Relaxed structures: Fm-3m BaF2(111) on I41/a CaMoO4(112)

6 cells of BaF2(111) on 2 of CaMoO4(112), with [1-21] along [1-10]; the film is strained by +3.3% and −2.3% in the plane and −0.3% along its normal. The learned potential PET-MAD placed the film on the substrate, for up to three pairs of terminations. DFT then relaxed up to 6 Å on each side of the interface, with the rest of the substrate held and the rest of the film rigid, and the same atoms of each slab alone.

The interface (36 Ba, 24 Ca, 72 F, 24 Mo and 96 O atoms), relaxed in r2SCAN+rVV10:
252
Lattice="0 7.3669 0 -13.4933 0 0 0 0 53.76" pbc="T T F"
O -13.208 5.673 7.266
O -6.462 5.673 7.266
O -9.514 5.946 8.144
O -2.767 5.946 8.144
O -11.681 0.419 8.356
O -4.934 0.419 8.356
O -9.079 1.514 8.552
O -2.332 1.514 8.552
Mo -10.065 0.049 8.931
Mo -3.318 0.049 8.931
Mo -13.4 5.457 8.931
Mo -6.654 5.457 8.931
Ca -6.769 1.691 9.123
Ca -0.022 1.691 9.123
Ca -9.912 3.761 9.084
Ca -3.165 3.761 9.084
O -7.611 3.93 9.11
O -0.865 3.93 9.11
O -11.8 5.052 9.635
O -5.053 5.052 9.635
O -7.346 6.93 9.733
O -0.6 6.93 9.733
O -11.406 2.25 10.311
O -4.66 2.25 10.311
O -10.065 7.096 10.703
O -3.319 7.096 10.703
O -7.446 2.196 11.283
O -0.699 2.196 11.283
O -9.613 4.05 11.376
O -2.866 4.05 11.376
O -7.034 5.115 11.81
O -0.288 5.115 11.81
Mo -11.406 1.847 12.046
Mo -4.66 1.847 12.046
Ca -11.41 5.545 12.027
Ca -4.663 5.545 12.027
Ca -8.062 7.329 12.044
Ca -1.315 7.329 12.044
Mo -8.026 3.674 12.083
Mo -1.28 3.674 12.083
O -12.405 0.394 12.274
O -5.658 0.394 12.274
O -9.81 1.529 12.758
O -3.064 1.529 12.758
O -12.046 3.289 12.864
O -5.299 3.289 12.864
O -9.391 5.852 13.408
O -2.644 5.852 13.408
O -8.059 3.356 13.821
O -1.313 3.356 13.821
O -12.147 5.91 14.355
O -5.401 5.91 14.355
O -7.64 0.327 14.465
O -0.893 0.327 14.465
O -11.79 1.457 14.903
O -5.044 1.457 14.903
Mo -12.78 0 15.157
Mo -6.033 0 15.157
Ca -9.406 1.842 15.157
Ca -2.66 1.842 15.157
Ca -12.78 3.683 15.157
Ca -6.033 3.683 15.157
Mo -9.406 5.525 15.157
Mo -2.66 5.525 15.157
O -10.396 4.068 15.412
O -3.649 4.068 15.412
O -7.8 5.198 15.85
O -1.053 5.198 15.85
O -10.039 6.983 15.96
O -3.292 6.983 15.96
O -7.38 2.169 16.494
O -0.633 2.169 16.494
O -12.795 7.04 16.907
O -6.048 7.04 16.907
O -10.136 2.226 17.441
O -3.39 2.226 17.441
O -12.375 4.011 17.551
O -5.629 4.011 17.551
O -9.779 5.141 17.989
O -3.033 5.141 17.989
Ca -10.769 0 18.243
Ca -4.022 0 18.243
Mo -7.395 1.842 18.243
Mo -0.649 1.842 18.243
Mo -10.769 3.683 18.243
Mo -4.022 3.683 18.243
Ca -7.395 5.525 18.243
Ca -0.649 5.525 18.243
O -8.385 0.384 18.498
O -1.638 0.384 18.498
O -12.535 1.515 18.936
O -5.789 1.515 18.936
O -8.028 3.299 19.046
O -1.281 3.299 19.046
O -12.116 5.852 19.58
O -5.369 5.852 19.58
O -10.784 3.356 19.993
O -4.037 3.356 19.993
O -8.145 5.921 20.527
O -1.375 5.914 20.532
O -10.378 0.349 20.607
O -3.621 0.307 20.642
O -1.034 1.447 21.107
O -7.779 1.461 21.103
Mo -8.787 0.011 21.316
Ca -12.116 1.862 21.321
Ca -5.389 1.851 21.332
Mo -12.123 5.539 21.332
Mo -5.382 5.517 21.319
Mo -2.021 7.354 21.347
Ca -8.767 3.708 21.365
Ca -2.024 3.668 21.351
O -13.125 4.097 21.645
O -6.378 4.074 21.578
O -10.539 5.205 22.038
O -3.787 5.179 22.02
O -12.721 7.003 22.14
O -6.014 6.981 22.11
O -3.409 2.116 22.682
O -10.119 2.22 22.667
O -8.85 7.045 23.057
O -2.011 6.977 23.085
O -12.831 2.215 23.549
O -6.019 2.259 23.662
O -1.599 4.108 23.724
O -8.309 4.146 23.763
O -5.742 5.174 24.233
Mo -13.477 3.685 24.334
O -12.516 5.192 24.289
Ca -6.806 7.322 24.259
Ca -13.443 0.112 24.355
Mo -3.55 1.813 24.441
Mo -9.976 1.916 24.425
Ca -3.406 5.522 24.406
Mo -6.734 3.702 24.469
Ca -10.139 5.626 24.627
O -4.512 0.344 24.857
O -10.981 0.513 24.923
O -8.315 1.613 24.921
O -1.973 1.402 25.084
O -10.533 3.321 25.324
O -3.998 3.318 25.261
F -8.112 6.244 25.847
O -0.137 3.218 26.001
O -6.833 3.516 26.203
F -2.651 5.725 26.536
F -0.048 7.155 26.492
F -11.014 5.712 26.845
F -4.543 1.788 27.61
F -9.152 1.928 27.655
Ba -2.302 0.694 27.838
Ba -11.318 0.75 27.88
Ba -6.903 0.868 27.931
Ba -4.505 4.261 27.884
Ba -9.032 4.398 27.892
Ba -13.454 4.818 27.969
F -2.112 3.311 28.677
F -4.735 6.693 28.734
F -11.475 3.325 28.75
F -9.022 6.824 28.847
F -6.784 3.35 28.923
F -0.081 7.181 29.041
F -11.28 0.747 30.548
F -2.388 0.741 30.506
F -6.819 0.757 30.536
F -9.09 4.404 30.564
F -4.492 4.382 30.557
F -0.062 4.493 30.58
Ba -11.305 3.228 31.442
Ba -2.299 3.222 31.434
Ba -4.582 6.9 31.418
Ba -6.807 3.234 31.495
Ba -9.064 6.908 31.46
Ba -0.07 6.937 31.557
F -9.061 2.039 32.356
F -4.563 2.039 32.356
F -0.066 2.039 32.356
F -11.31 5.723 32.356
F -6.812 5.723 32.356
F -2.314 5.723 32.356
F -11.31 3.209 34.137
F -6.812 3.209 34.137
F -2.314 3.209 34.137
F -9.061 6.893 34.137
F -4.563 6.893 34.137
F -0.066 6.893 34.137
Ba -9.061 2.01 35.018
Ba -4.563 2.01 35.018
Ba -0.065 2.01 35.018
Ba -11.31 5.694 35.018
Ba -6.812 5.694 35.018
Ba -2.314 5.694 35.018
F -11.31 0.811 35.899
F -6.812 0.811 35.899
F -2.314 0.811 35.899
F -9.061 4.495 35.899
F -4.563 4.495 35.899
F -0.066 4.495 35.899
F -9.061 1.982 37.68
F -4.563 1.982 37.68
F -0.066 1.982 37.68
F -11.31 5.665 37.68
F -6.812 5.665 37.68
F -2.314 5.665 37.68
Ba -11.31 0.783 38.561
Ba -6.812 0.783 38.561
Ba -2.314 0.783 38.561
Ba -9.061 4.466 38.561
Ba -4.563 4.466 38.561
Ba -0.065 4.466 38.561
F -11.31 3.267 39.442
F -6.812 3.267 39.442
F -2.314 3.267 39.442
F -9.061 6.95 39.442
F -4.563 6.95 39.442
F -0.066 6.95 39.442
F -11.31 0.754 41.223
F -6.812 0.754 41.223
F -2.314 0.754 41.223
F -9.061 4.437 41.223
F -4.563 4.437 41.223
F -0.066 4.437 41.223
Ba -11.315 3.244 42.116
Ba -6.818 3.244 42.116
Ba -2.32 3.244 42.116
Ba -9.066 6.927 42.116
Ba -4.569 6.927 42.116
Ba -0.071 6.927 42.116
F -9.06 2.05 43.02
F -4.563 2.05 43.02
F -0.065 2.05 43.02
F -11.309 5.734 43.02
F -6.812 5.734 43.02
F -2.314 5.734 43.02
F -11.311 3.217 44.755
F -6.813 3.217 44.755
F -2.316 3.217 44.755
F -9.062 6.901 44.755
F -4.564 6.901 44.755
F -0.067 6.901 44.755
Ba -9.065 2.015 45.656
Ba -4.567 2.015 45.656
Ba -0.069 2.015 45.656
Ba -11.314 5.699 45.656
Ba -6.816 5.699 45.656
Ba -2.318 5.699 45.656
F -11.31 0.809 46.471
F -6.812 0.809 46.471
F -2.314 0.809 46.471
F -9.061 4.493 46.471
F -4.563 4.493 46.471
F -0.065 4.493 46.471

The strained slab of Fm-3m BaF2(111) alone (36 Ba and 72 F atoms), relaxed in r2SCAN+rVV10:
108
Lattice="0 7.3669 0 -13.4933 0 0 0 0 33.6" pbc="T T F"
F -9.062 1.98 7.126
F -4.562 1.978 7.121
F -0.065 1.978 7.119
F -11.309 5.661 7.122
F -6.813 5.662 7.12
F -2.313 5.663 7.12
Ba -11.313 0.771 7.934
Ba -6.814 0.769 7.936
Ba -2.316 0.771 7.932
Ba -9.062 4.453 7.934
Ba -4.566 4.453 7.933
Ba -0.069 4.454 7.933
F -11.312 3.253 8.836
F -6.811 3.253 8.835
F -2.313 3.255 8.833
F -9.059 6.937 8.839
F -4.562 6.936 8.835
F -0.067 6.939 8.836
F -11.309 0.747 10.57
F -6.811 0.747 10.57
F -2.314 0.746 10.57
F -9.06 4.429 10.569
F -4.564 4.429 10.569
F -0.067 4.431 10.569
Ba -11.311 3.232 11.474
Ba -6.813 3.233 11.474
Ba -2.316 3.233 11.472
Ba -9.062 6.916 11.473
Ba -4.564 6.917 11.474
Ba -0.067 6.917 11.474
F -9.059 2.041 12.366
F -4.561 2.041 12.366
F -0.064 2.041 12.366
F -11.308 5.725 12.366
F -6.81 5.725 12.366
F -2.312 5.725 12.366
F -11.308 3.212 14.147
F -6.81 3.212 14.147
F -2.312 3.212 14.147
F -9.059 6.895 14.147
F -4.561 6.895 14.147
F -0.064 6.895 14.147
Ba -9.059 2.013 15.028
Ba -4.561 2.013 15.028
Ba -0.063 2.013 15.028
Ba -11.308 5.696 15.028
Ba -6.81 5.696 15.028
Ba -2.312 5.696 15.028
F -11.308 0.814 15.909
F -6.81 0.814 15.909
F -2.312 0.814 15.909
F -9.059 4.497 15.909
F -4.561 4.497 15.909
F -0.064 4.497 15.909
F -9.059 1.984 17.69
F -4.561 1.984 17.69
F -0.064 1.984 17.69
F -11.308 5.667 17.69
F -6.81 5.667 17.69
F -2.312 5.667 17.69
Ba -11.308 0.785 18.571
Ba -6.81 0.785 18.571
Ba -2.312 0.785 18.571
Ba -9.059 4.468 18.571
Ba -4.561 4.468 18.571
Ba -0.063 4.468 18.571
F -11.308 3.269 19.452
F -6.81 3.269 19.452
F -2.312 3.269 19.452
F -9.059 6.953 19.452
F -4.561 6.953 19.452
F -0.064 6.953 19.452
F -11.308 0.756 21.233
F -6.81 0.756 21.233
F -2.312 0.756 21.233
F -9.059 4.439 21.233
F -4.561 4.439 21.233
F -0.064 4.439 21.233
Ba -11.313 3.246 22.126
Ba -6.816 3.246 22.126
Ba -2.318 3.246 22.126
Ba -9.064 6.929 22.126
Ba -4.567 6.929 22.126
Ba -0.069 6.929 22.126
F -9.058 2.052 23.03
F -4.561 2.052 23.03
F -0.063 2.052 23.03
F -11.307 5.736 23.03
F -6.81 5.736 23.03
F -2.312 5.736 23.03
F -11.309 3.22 24.765
F -6.811 3.22 24.765
F -2.314 3.22 24.765
F -9.06 6.903 24.765
F -4.562 6.903 24.765
F -0.065 6.903 24.765
Ba -9.063 2.018 25.666
Ba -4.565 2.018 25.666
Ba -0.067 2.018 25.666
Ba -11.312 5.701 25.666
Ba -6.814 5.701 25.666
Ba -2.316 5.701 25.666
F -11.308 0.812 26.481
F -6.81 0.812 26.481
F -2.312 0.812 26.481
F -9.059 4.495 26.481
F -4.561 4.495 26.481
F -0.063 4.495 26.481
